Relaxed point defects in ZnO (P63mc)

Each is one defect in a periodic cell, named by the atoms that it adds and removes. Nearby atoms may have rearranged, and its site needn't be the most stable one. Unless it was free, the lattice is the bulk crystal's, which may come from another functional.

One interstitial N atom (NO36Zn36, charge -3), loosely relaxed in r2SCAN:
73
Lattice="9.706 0 0 4.853 8.4057 0 0 0 10.4218" pbc="T T T"
Zn 3.234 1.863 0.002
Zn 6.234 7.596 0.09
N 9.383 0.079 0.97
O 6.525 1.863 1.95
O 11.321 4.664 1.942
O 3.266 1.882 1.975
O 4.866 4.731 1.96
O 8.121 4.659 1.963
O 9.736 7.455 1.965
O 6.693 7.403 2.078
Zn 8.243 0.847 2.44
Zn 6.478 3.748 2.544
Zn 4.856 6.74 2.452
Zn 1.613 0.873 2.572
Zn 4.896 0.919 2.55
Zn 3.247 3.769 2.569
Zn 9.716 3.872 2.739
Zn 8.195 6.475 2.702
O 9.806 2.019 2.795
Zn 11.177 6.427 2.769
O 12.779 7.344 2.863
O 4.868 0.905 4.527
O 6.5 3.769 4.519
O 1.777 0.893 4.628
O 3.233 3.754 4.556
O 4.973 6.509 4.567
O 9.705 3.88 4.745
O 8.143 6.511 4.66
O 8.073 0.974 4.762
O 11.169 6.444 4.779
Zn 9.783 1.892 4.93
Zn 12.927 7.424 4.914
Zn 6.458 1.901 5.098
Zn 4.875 4.686 5.132
Zn 3.312 1.894 5.195
Zn 6.513 7.464 5.177
Zn 8.057 4.678 5.326
Zn 9.68 7.514 5.333
Zn 11.364 4.63 5.376
O 9.77 1.887 7.016
O 12.921 7.394 6.992
O 6.359 1.925 7.062
O 4.858 4.611 7.103
O 6.498 7.46 7.15
O 3.29 1.893 7.161
O 11.327 4.645 7.348
O 8.079 4.666 7.3
O 9.679 7.48 7.307
Zn 8.073 0.931 7.362
Zn 4.838 6.522 7.629
Zn 1.631 0.945 7.688
Zn 9.689 3.641 7.838
Zn 6.443 3.703 7.845
Zn 11.361 6.568 7.81
Zn 4.872 0.962 7.868
Zn 3.279 3.723 7.851
Zn 8.033 6.55 7.917
O 7.911 1.037 9.288
O 4.882 6.407 9.548
O 1.734 0.981 9.619
O 4.866 0.931 9.833
O 9.698 3.623 9.841
O 3.249 3.739 9.818
O 6.476 3.724 9.813
O 11.366 6.557 9.812
O 8.03 6.561 9.871
Zn 13.004 7.592 10.23
Zn 9.612 1.663 10.296
Zn 6.554 1.824 10.387
Zn 4.871 4.702 10.411
Zn 8.101 4.674 10.411
Zn 11.309 4.656 10.393
Zn 9.692 7.456 10.417

One interstitial N atom (NO36Zn36, charge -1), loosely relaxed in r2SCAN:
73
Lattice="9.706 0 0 4.853 8.4057 0 0 0 10.4218" pbc="T T T"
Zn 6.523 1.919 0.012
Zn 9.749 1.96 0.024
Zn 8.149 4.719 0.017
Zn 9.797 7.531 0.01
Zn 3.269 1.975 0.05
Zn 4.911 4.776 0.054
Zn 11.415 4.865 0.147
O 12.555 6.23 1.788
N 13.347 7.491 1.765
O 9.642 1.749 1.98
O 6.496 1.832 1.986
O 3.275 1.975 2.015
O 11.095 4.367 2.041
O 5.003 4.652 2.013
O 8.082 4.672 1.994
O 9.712 7.503 1.989
O 6.664 7.561 1.956
Zn 8.023 0.733 2.596
Zn 1.651 1.011 2.572
Zn 4.84 0.967 2.606
Zn 6.521 3.666 2.635
Zn 3.239 3.937 2.553
Zn 8.13 6.52 2.619
Zn 5.088 6.553 2.608
Zn 9.52 3.536 2.691
Zn 10.965 6.245 2.769
O 8.083 0.936 4.596
O 1.643 0.984 4.567
O 4.848 0.971 4.591
O 6.509 3.745 4.609
O 3.249 3.799 4.562
O 8.127 6.55 4.597
O 4.936 6.55 4.595
O 9.679 3.728 4.65
O 11.283 6.525 4.671
Zn 12.971 7.443 5.122
Zn 9.707 1.846 5.219
Zn 3.245 1.944 5.201
Zn 6.481 1.878 5.211
Zn 4.882 4.681 5.192
Zn 6.528 7.535 5.199
Zn 11.323 4.629 5.255
Zn 8.094 4.699 5.27
Zn 9.702 7.538 5.26
O 12.986 7.504 7.115
O 3.256 1.938 7.188
O 6.469 1.906 7.18
O 9.743 1.914 7.187
O 4.876 4.683 7.167
O 8.108 4.708 7.235
O 11.347 4.695 7.213
O 6.533 7.541 7.167
O 9.716 7.532 7.215
Zn 8.104 0.968 7.744
Zn 4.907 6.568 7.729
Zn 1.649 0.99 7.838
Zn 4.855 0.989 7.846
Zn 6.481 3.763 7.844
Zn 11.357 6.583 7.768
Zn 3.259 3.794 7.881
Zn 9.732 3.769 7.872
Zn 8.111 6.579 7.851
O 8.137 1.083 9.691
O 4.985 6.567 9.672
O 11.394 6.659 9.71
O 1.668 1.015 9.806
O 4.873 1.01 9.817
O 3.278 3.842 9.845
O 6.516 3.792 9.809
O 9.794 3.833 9.826
O 8.163 6.594 9.812
Zn 13.082 7.601 10.277
Zn 6.524 7.537 10.417

One interstitial N atom (NO36Zn36, charge +1, atomic moments summing to 1.6 μB), loosely relaxed in r2SCAN:
73
Lattice="9.706 0 0 4.853 8.4057 0 0 0 10.4218" pbc="T T T"
N 13.364 7.305 1.6
O 6.448 1.924 1.946
O 4.88 4.64 1.928
O 6.543 7.489 1.927
O 9.676 7.494 1.948
O 3.241 1.884 1.956
O 9.721 1.863 1.956
O 8.124 4.669 1.966
O 11.352 4.685 1.955
O 12.461 7.762 2.372
Zn 1.641 0.937 2.581
Zn 4.853 0.953 2.579
Zn 3.255 3.736 2.587
Zn 9.745 3.728 2.574
Zn 6.492 3.766 2.591
Zn 5.133 6.4 2.645
Zn 8.104 6.531 2.593
Zn 8.071 1.337 2.775
Zn 10.988 6.371 2.779
O 9.745 3.747 4.548
O 1.646 0.949 4.551
O 4.884 0.951 4.554
O 3.264 3.752 4.556
O 6.501 3.759 4.558
O 8.119 6.549 4.561
O 4.875 6.56 4.553
O 8.118 1.001 4.671
O 11.31 6.525 4.672
Zn 3.265 1.884 5.191
Zn 4.877 4.675 5.195
Zn 8.13 4.681 5.195
Zn 6.512 7.5 5.194
Zn 12.953 7.499 5.182
Zn 6.451 1.913 5.253
Zn 9.785 1.904 5.252
Zn 11.362 4.636 5.257
Zn 9.694 7.522 5.256
O 6.526 7.485 7.15
O 3.258 1.871 7.162
O 6.473 1.884 7.204
O 9.754 1.882 7.206
O 4.88 4.647 7.151
O 8.122 4.671 7.163
O 11.353 4.652 7.211
O 9.72 7.493 7.207
O 12.972 7.481 7.172
Zn 8.11 0.969 7.745
Zn 4.913 6.523 7.69
Zn 11.332 6.531 7.75
Zn 1.658 0.93 7.816
Zn 4.859 0.95 7.831
Zn 3.271 3.723 7.816
Zn 9.722 3.743 7.833
Zn 6.504 3.752 7.81
Zn 8.115 6.528 7.81
O 8.122 0.96 9.739
O 4.969 6.505 9.661
O 11.359 6.55 9.746
O 1.648 0.944 9.787
O 4.883 0.948 9.798
O 6.523 3.739 9.777
O 9.743 3.748 9.802
O 3.27 3.751 9.787
O 8.146 6.538 9.776
Zn 13.035 7.46 10.022
Zn 3.266 1.884 10.406
Zn 6.506 1.877 10.393
Zn 9.738 1.878 10.393
Zn 4.902 4.67 10.365
Zn 8.124 4.683 10.404
Zn 11.363 4.69 10.392
Zn 6.53 7.478 10.367
Zn 9.75 7.487 10.395

One interstitial N atom (NO36Zn36, charge +3), loosely relaxed in r2SCAN:
73
Lattice="9.706 0 0 4.853 8.4057 0 0 0 10.4218" pbc="T T T"
Zn 3.25 1.898 0.016
Zn 9.718 7.47 0.004
N 9.853 0.804 0.888
O 9.911 1.578 1.758
O 3.241 1.845 1.991
O 6.502 1.855 1.969
O 8.09 4.613 1.962
O 11.334 4.613 1.963
O 4.86 4.661 1.969
O 9.72 7.447 1.983
O 6.487 7.476 1.992
O 12.963 7.474 1.986
Zn 4.88 0.917 2.582
Zn 3.269 3.722 2.612
Zn 6.445 3.722 2.614
Zn 4.864 6.498 2.622
Zn 8.109 6.483 2.569
Zn 11.34 6.489 2.566
Zn 9.711 4.067 2.77
Zn 7.685 0.697 2.883
Zn 2.109 0.67 2.951
O 8.09 6.545 4.536
O 11.331 6.539 4.535
O 4.856 0.926 4.556
O 3.25 3.723 4.57
O 6.469 3.725 4.571
O 9.71 3.717 4.643
O 4.866 6.524 4.576
O 8.088 0.918 4.717
O 1.637 0.916 4.759
Zn 4.859 4.662 5.222
Zn 8.044 4.688 5.203
Zn 11.384 4.687 5.205
Zn 9.716 7.464 5.204
Zn 3.315 1.915 5.284
Zn 6.418 1.905 5.263
Zn 9.708 1.868 5.285
Zn 6.469 7.375 5.28
Zn 12.96 7.38 5.257
O 3.245 1.876 7.24
O 6.409 1.882 7.214
O 4.844 4.658 7.183
O 8.026 4.699 7.157
O 11.37 4.69 7.156
O 6.453 7.428 7.236
O 12.942 7.415 7.207
O 9.7 7.462 7.175
O 9.685 1.882 7.342
Zn 1.685 0.872 7.679
Zn 7.95 0.851 7.672
Zn 9.698 3.924 7.67
Zn 3.244 3.75 7.84
Zn 6.443 3.746 7.835
Zn 8.099 6.538 7.838
Zn 11.301 6.531 7.834
Zn 4.832 0.897 7.858
Zn 4.837 6.487 7.857
Zn 9.617 1.971 9.455
O 8.028 0.922 9.726
O 9.705 3.839 9.698
O 4.83 0.931 9.826
O 1.586 0.968 9.826
O 3.235 3.734 9.807
O 6.472 3.736 9.802
O 8.094 6.55 9.811
O 11.326 6.542 9.804
O 4.855 6.55 9.825
Zn 6.44 1.885 10.41
Zn 4.854 4.672 10.42
Zn 8.078 4.672 10.402
Zn 11.336 4.671 10.404
Zn 6.49 7.424 10.411
Zn 12.931 7.453 10.413

One interstitial N atom (NO36Zn36, charge -2, atomic moments summing to 0.8 μB), loosely relaxed in r2SCAN:
73
Lattice="9.706 0 0 4.853 8.4057 0 0 0 10.4218" pbc="T T T"
Zn 3.211 1.854 0.017
Zn 8.083 4.666 0.003
Zn 9.592 1.66 0.117
Zn 6.232 7.475 0.117
N 14.047 8.106 1.077
O 6.557 1.87 1.948
O 4.904 4.74 1.949
O 3.33 1.921 1.981
O 8.13 4.69 1.98
O 11.362 4.708 1.951
O 9.762 7.483 1.952
O 9.854 2.06 2.084
O 6.714 7.497 2.083
Zn 8.237 0.871 2.497
Zn 4.881 6.695 2.5
Zn 4.931 0.939 2.566
Zn 1.675 0.962 2.569
Zn 6.503 3.749 2.552
Zn 3.281 3.799 2.564
Zn 9.745 3.839 2.682
Zn 8.202 6.515 2.682
Zn 11.192 6.459 2.762
O 12.796 7.38 2.947
O 3.25 3.755 4.549
O 6.517 3.76 4.528
O 4.878 0.933 4.55
O 1.703 0.979 4.565
O 8.153 1.058 4.591
O 9.731 3.79 4.647
O 4.997 6.53 4.594
O 8.153 6.527 4.645
O 11.186 6.456 4.78
Zn 12.949 7.473 4.961
Zn 6.506 1.89 5.12
Zn 4.892 4.687 5.119
Zn 3.297 1.902 5.204
Zn 9.786 1.897 5.153
Zn 6.543 7.519 5.153
Zn 11.365 4.623 5.319
Zn 8.102 4.675 5.272
Zn 9.689 7.528 5.32
O 12.916 7.454 7.002
O 6.414 1.894 7.092
O 9.756 1.877 7.131
O 4.85 4.604 7.09
O 6.51 7.504 7.131
O 3.241 1.868 7.178
O 8.087 4.665 7.249
O 11.316 4.621 7.287
O 9.664 7.483 7.288
Zn 8.081 0.936 7.569
Zn 4.855 6.527 7.567
Zn 11.333 6.538 7.733
Zn 1.617 0.929 7.839
Zn 4.859 0.961 7.837
Zn 3.267 3.723 7.835
Zn 6.446 3.72 7.824
Zn 9.682 3.675 7.902
Zn 8.029 6.539 7.903
O 7.994 1.021 9.488
O 4.879 6.411 9.485
O 11.276 6.51 9.733
O 1.618 0.933 9.791
O 4.841 0.934 9.806
O 3.231 3.724 9.804
O 6.458 3.728 9.792
O 9.675 3.65 9.86
O 7.999 6.552 9.861
Zn 12.896 7.444 10.184
Zn 6.503 1.845 10.394
Zn 11.286 4.632 10.405
Zn 4.85 4.71 10.394
Zn 9.654 7.456 10.406

One interstitial N atom (NO36Zn36, atomic moments summing to 0.7 μB), relaxed in r2SCAN:
73
Lattice="9.706 0 0 4.853 8.4057 0 0 0 10.4218" pbc="T T T"
N 13.353 7.293 1.678
O 6.47 1.934 1.925
O 4.923 4.611 1.932
O 6.59 7.48 1.926
O 9.672 7.48 1.929
O 3.263 1.88 1.966
O 9.738 1.861 1.951
O 8.151 4.662 1.965
O 11.366 4.681 1.952
Zn 1.656 0.92 2.566
Zn 4.896 0.932 2.552
Zn 3.287 3.746 2.572
Zn 9.767 3.721 2.575
Zn 6.524 3.759 2.603
Zn 5.082 6.437 2.622
Zn 8.12 6.519 2.605
O 12.448 7.766 2.604
Zn 8.085 1.256 2.744
Zn 11.051 6.405 2.752
O 1.657 0.944 4.544
O 4.891 0.946 4.54
O 3.271 3.745 4.55
O 9.753 3.74 4.549
O 6.507 3.767 4.571
O 4.892 6.546 4.564
O 8.11 6.541 4.573
O 8.129 1.055 4.687
O 11.257 6.485 4.694
Zn 12.925 7.506 5.039
Zn 3.274 1.879 5.182
Zn 6.456 1.917 5.243
Zn 4.879 4.682 5.194
Zn 8.143 4.673 5.199
Zn 6.5 7.493 5.193
Zn 9.685 7.517 5.249
Zn 9.799 1.898 5.253
Zn 11.37 4.622 5.26
O 12.955 7.482 7.067
O 3.257 1.872 7.158
O 6.467 1.892 7.199
O 9.76 1.881 7.209
O 11.352 4.644 7.216
O 4.871 4.659 7.155
O 8.123 4.67 7.168
O 6.508 7.485 7.153
O 9.704 7.498 7.204
Zn 8.108 0.935 7.711
Zn 11.347 6.546 7.72
Zn 4.861 6.551 7.699
Zn 1.659 0.927 7.82
Zn 4.862 0.952 7.829
Zn 3.272 3.723 7.823
Zn 9.722 3.739 7.84
Zn 6.493 3.762 7.807
Zn 8.099 6.532 7.804
O 8.111 0.976 9.689
O 4.925 6.533 9.658
O 11.333 6.552 9.699
O 1.653 0.946 9.789
O 4.878 0.953 9.794
O 9.746 3.746 9.809
O 3.272 3.753 9.792
O 6.512 3.758 9.771
O 8.124 6.539 9.769
Zn 12.973 7.493 10.222
Zn 3.265 1.887 10.418
Zn 6.511 1.886 10.378
Zn 9.722 1.86 10.386
Zn 4.895 4.708 10.383
Zn 8.122 4.685 10.406
Zn 11.368 4.713 10.387
Zn 6.496 7.471 10.379
Zn 9.74 7.482 10.382
